Relaxed point defects in ZrHfO4 (P21)

Each is one defect in a periodic cell, named by the atoms that it adds and removes. Nearby atoms may have rearranged, and its site needn't be the most stable one. Unless it was free, the lattice is the bulk crystal's, which may come from another functional.

One O vacancy (Hf16O63Zr16), relaxed in r2SCAN:
95
Lattice="-1.7357 0 10.4793 9.3983 0 5.2379 2.6035 10.4095 -15.7189" pbc="T T T"
Hf 5.846 10.191 -12.887
O 4.275 9.059 -11.914
O 6.579 9.55 -10.977
O 2.02 6.958 -9.983
O 3.845 9.119 -9.275
O 8.974 9.136 -9.274
O 6.162 8.664 -8.344
Hf 2.746 7.577 -8.077
Hf 7.894 7.58 -8.074
Hf 4.98 10.18 -7.642
Hf 10.109 10.18 -7.643
O 1.559 6.083 -7.368
O 3.402 9.058 -6.675
O 8.54 9.054 -6.674
O 3.892 6.54 -6.447
O 5.711 9.552 -5.737
O 10.844 9.555 -5.735
Zr 2.323 5.421 -5.461
Zr 4.545 8.019 -5.028
Zr 9.681 8.016 -5.025
O 1.161 6.955 -4.749
O 6.289 6.955 -4.747
O 2.978 3.928 -4.043
O 2.976 9.148 -4.035
O 8.105 9.138 -4.031
O 3.463 6.455 -3.808
O 8.593 6.454 -3.808
O 5.298 8.682 -3.105
O 10.431 8.679 -3.103
Hf 1.889 2.372 -2.837
Hf 1.888 7.582 -2.837
Hf 7.018 7.585 -2.839
Hf 4.119 4.98 -2.402
Hf 9.246 4.979 -2.406
Hf 9.244 10.186 -2.405
O 0.712 6.067 -2.149
O 5.835 6.074 -2.14
O 2.53 3.85 -1.404
O 7.675 3.852 -1.432
O 7.669 9.058 -1.431
O 3.034 6.538 -1.208
O 8.16 6.534 -1.208
O 9.987 4.342 -0.504
O 4.853 4.35 -0.503
O 9.976 9.559 -0.496
Zr 1.468 5.417 -0.217
Zr 6.591 5.414 -0.215
Zr 3.667 2.829 0.203
Zr 3.688 8.018 0.209
Zr 8.814 8.019 0.212
O 5.425 1.734 0.515
O 0.289 1.752 0.495
O 5.422 6.949 0.495
O 7.24 3.932 1.207
O 2.588 1.275 1.432
O 2.565 6.39 1.425
O 7.731 6.455 1.432
O 4.413 3.473 2.129
O 9.571 3.473 2.131
O 9.564 8.675 2.133
Hf 1.009 2.363 2.409
Hf 6.142 2.375 2.399
Hf 3.261 4.979 2.824
Hf 8.386 4.979 2.837
O -0.167 0.863 3.107
O 4.958 0.877 3.115
O 4.982 6.072 3.105
O 1.681 3.859 3.746
O 6.806 3.853 3.807
O 2.156 1.326 4.038
O 7.287 1.329 4.033
O 7.3 6.532 4.035
O 9.119 4.348 4.745
O 3.982 4.342 4.753
Zr 0.587 0.202 5.03
Zr 5.721 0.211 5.027
Zr 5.72 5.415 5.026
Zr 2.819 2.812 5.448
Zr 7.945 2.818 5.448
O -0.578 1.743 5.737
O 4.549 1.74 5.742
O 6.374 3.928 6.448
O 1.726 1.241 6.67
O 6.862 1.251 6.674
O 3.562 3.469 7.375
O 8.717 3.491 7.358
Hf 5.283 2.374 7.647
O -1.04 0.875 8.344
O 4.097 0.868 8.347
O 1.285 1.322 9.262
O 6.424 1.328 9.274
Zr -0.282 0.216 10.26
Zr 4.846 0.216 10.27
Zr 7.078 2.811 10.696
O 6 1.254 11.916
